Relaxed surfaces of ZrAs2Zn (Pmmn)

Miller indices refer to the conventional cell with roughly a = 3.7 Å, b = 3.7 Å, c = 10.7 Å. A slab's termination, or an adsorbate's site, needn't be the most stable one. Unless it was free, the lattice is the bulk crystal's, which may come from another functional.

A (001) slab (4 As, 2 Zn and 2 Zr atoms), relaxed in RPBE:
8
Lattice="3.707 0 0 0 3.8167 0 0 0 23.7166" pbc="T T F"
Zn 0.927 0.954 7.685
As 2.78 2.862 7.774
Zr 0.927 2.862 9.999
As 2.78 0.954 10.809
As 0.927 2.862 12.908
Zr 2.78 0.954 13.717
As 0.927 0.954 15.943
Zn 2.78 2.862 16.032

A (001) slab with H added as an adsorbate (16 As, 1 H, 8 Zn and 8 Zr atoms), relaxed in RPBE with the first 16 atoms held:
33
Lattice="0 7.6333 0 -7.4139 -3.8167 0 0 0 23.7166" pbc="T T F"
Zn -6.487 -2.862 6.435
Zn -6.487 0.954 6.435
Zn -2.78 0.954 6.435
Zn -2.78 4.771 6.435
As -4.634 -0.954 6.524
As -4.634 2.862 6.524
As -0.927 2.862 6.524
As -0.927 6.679 6.524
Zr -6.487 -0.954 8.749
Zr -2.78 -0.954 8.749
Zr -6.487 2.862 8.749
Zr -2.78 2.862 8.749
As -4.634 0.954 9.559
As -0.927 0.954 9.559
As -4.634 4.771 9.559
As -0.927 4.771 9.559
As -6.49 -0.963 11.656
As -2.78 -0.947 11.658
As -2.78 2.845 11.705
As -6.484 2.854 11.656
Zr -4.674 0.943 12.486
Zr -0.887 0.943 12.486
Zr -4.627 4.775 12.454
Zr -0.933 4.775 12.454
As -2.78 1.145 14.629
As -6.527 -2.872 14.716
Zn -4.717 -0.994 14.701
As -6.447 0.945 14.716
As -2.78 4.85 14.688
Zn -0.844 6.64 14.701
Zn -4.683 2.946 14.762
Zn -0.878 2.946 14.762
H -2.78 0.548 16.047

A (001) slab with H added as an adsorbate (16 As, 1 H, 8 Zn and 8 Zr atoms), relaxed in RPBE with the first 16 atoms held:
33
Lattice="0 7.6333 0 -7.4139 -3.8167 0 0 0 23.7166" pbc="T T F"
Zn -6.487 -2.862 6.435
Zn -6.487 0.954 6.435
Zn -2.78 0.954 6.435
Zn -2.78 4.771 6.435
As -4.634 -0.954 6.524
As -4.634 2.862 6.524
As -0.927 2.862 6.524
As -0.927 6.679 6.524
Zr -6.487 -0.954 8.749
Zr -2.78 -0.954 8.749
Zr -6.487 2.862 8.749
Zr -2.78 2.862 8.749
As -4.634 0.954 9.559
As -0.927 0.954 9.559
As -4.634 4.771 9.559
As -0.927 4.771 9.559
As -6.487 -0.969 11.678
As -2.78 -0.954 11.655
As -6.487 2.878 11.678
As -2.78 2.862 11.655
Zr -4.639 0.954 12.444
Zr -0.921 4.771 12.446
Zr -0.972 0.954 12.494
Zr -4.588 4.771 12.492
As -6.486 -2.862 14.624
Zn -4.587 -0.9 14.709
As -6.486 0.954 14.684
As -2.756 0.954 14.709
Zn -4.587 2.808 14.709
Zn -0.972 2.917 14.712
As -2.804 4.771 14.709
Zn -0.972 6.625 14.712
H -6.485 -2.862 16.158

A (001) slab with H added as an adsorbate (16 As, 1 H, 8 Zn and 8 Zr atoms), relaxed in RPBE with the first 16 atoms held:
33
Lattice="0 7.6333 0 -7.4139 -3.8167 0 0 0 23.7166" pbc="T T F"
Zn -6.487 -2.862 6.435
Zn -6.487 0.954 6.435
Zn -2.78 0.954 6.435
Zn -2.78 4.771 6.435
As -4.634 -0.954 6.524
As -4.634 2.862 6.524
As -0.927 2.862 6.524
As -0.927 6.679 6.524
Zr -6.487 -0.954 8.749
Zr -2.78 -0.954 8.749
Zr -6.487 2.862 8.749
Zr -2.78 2.862 8.749
As -4.634 0.954 9.559
As -0.927 0.954 9.559
As -4.634 4.771 9.559
As -0.927 4.771 9.559
As -6.423 -0.954 11.583
As -2.844 2.862 11.583
As -2.754 -0.954 11.714
As -6.514 2.862 11.714
Zr -4.634 0.954 12.491
Zr -0.927 1.055 12.519
Zr -0.927 4.67 12.519
Zr -4.634 4.771 12.491
H -0.927 2.862 13.334
As -6.49 -2.846 14.76
Zn -4.574 -0.954 14.828
As -6.49 0.937 14.76
As -2.778 0.971 14.76
Zn -4.693 2.862 14.828
As -2.778 4.754 14.76
Zn -0.927 6.679 14.776
Zn -0.927 2.862 15.113

A (001) slab with OH added as an adsorbate (16 As, 1 H, 1 O, 8 Zn and 8 Zr atoms), relaxed in RPBE with the first 16 atoms held:
34
Lattice="0 7.6333 0 -7.4139 -3.8167 0 0 0 23.7166" pbc="T T F"
Zn -6.487 -2.862 6.435
Zn -6.487 0.954 6.435
Zn -2.78 0.954 6.435
Zn -2.78 4.771 6.435
As -4.634 -0.954 6.524
As -4.634 2.862 6.524
As -0.927 2.862 6.524
As -0.927 6.679 6.524
Zr -6.487 -0.954 8.749
Zr -2.78 -0.954 8.749
Zr -6.487 2.862 8.749
Zr -2.78 2.862 8.749
As -4.634 0.954 9.559
As -0.927 0.954 9.559
As -4.634 4.771 9.559
As -0.927 4.771 9.559
As -6.488 -0.951 11.675
As -2.77 -0.951 11.685
As -6.496 2.865 11.661
As -2.758 2.864 11.691
Zr -4.634 0.97 12.44
Zr -4.636 4.76 12.439
Zr -0.913 0.936 12.484
Zr -0.914 4.795 12.477
As -6.466 1.009 14.646
As -2.809 0.986 14.648
As -2.819 4.753 14.633
As -6.474 -2.909 14.653
Zn -4.856 -0.952 14.712
Zn -0.889 2.875 14.809
Zn -4.609 2.868 14.891
Zn -2.177 -0.946 16.134
O -1.518 6.453 17.827
H -1.343 -0.336 18.271

A (001) slab with OH added as an adsorbate (16 As, 1 H, 1 O, 8 Zn and 8 Zr atoms), relaxed in RPBE with the first 16 atoms held:
34
Lattice="0 7.6333 0 -7.4139 -3.8167 0 0 0 23.7166" pbc="T T F"
Zn -6.487 -2.862 6.435
Zn -6.487 0.954 6.435
Zn -2.78 0.954 6.435
Zn -2.78 4.771 6.435
As -4.634 -0.954 6.524
As -4.634 2.862 6.524
As -0.927 2.862 6.524
As -0.927 6.679 6.524
Zr -6.487 -0.954 8.749
Zr -2.78 -0.954 8.749
Zr -6.487 2.862 8.749
Zr -2.78 2.862 8.749
As -4.634 0.954 9.559
As -0.927 0.954 9.559
As -4.634 4.771 9.559
As -0.927 4.771 9.559
As -6.51 -0.954 11.68
As -2.777 -0.954 11.662
As -6.491 2.862 11.662
As -2.76 2.862 11.68
Zr -4.635 0.953 12.432
Zr -4.635 4.772 12.432
Zr -0.927 0.925 12.506
Zr -0.927 4.8 12.506
As -2.819 0.94 14.645
As -2.819 4.785 14.645
As -6.454 -2.88 14.656
As -6.454 0.971 14.656
Zn -4.682 -0.954 14.838
Zn -4.583 2.862 14.823
Zn -0.932 2.862 14.828
Zn -0.928 6.679 15.435
O -1.137 6.679 17.284
H -0.279 6.679 17.737

A (001) slab (16 As, 8 Zn and 8 Zr atoms), relaxed in RPBE with the first 16 atoms held:
32
Lattice="0 7.6333 0 -7.4139 -3.8167 0 0 0 23.7166" pbc="T T F"
Zn -6.487 -2.862 6.435
Zn -6.487 0.954 6.435
Zn -2.78 0.954 6.435
Zn -2.78 4.771 6.435
As -4.634 -0.954 6.524
As -4.634 2.862 6.524
As -0.927 2.862 6.524
As -0.927 6.679 6.524
Zr -6.487 -0.954 8.749
Zr -2.78 -0.954 8.749
Zr -6.487 2.862 8.749
Zr -2.78 2.862 8.749
As -4.634 0.954 9.559
As -0.927 0.954 9.559
As -4.634 4.771 9.559
As -0.927 4.771 9.559
As -6.491 -0.954 11.673
As -2.784 -0.954 11.673
As -6.491 2.863 11.673
As -2.783 2.863 11.674
Zr -4.638 0.955 12.465
Zr -0.93 0.955 12.466
Zr -4.637 4.771 12.466
Zr -0.931 4.771 12.467
As -6.491 -2.861 14.694
As -6.495 0.955 14.694
As -2.786 0.955 14.696
As -2.79 4.772 14.695
Zn -4.642 -0.951 14.786
Zn -4.645 2.861 14.787
Zn -0.938 2.864 14.782
Zn -0.938 6.681 14.783
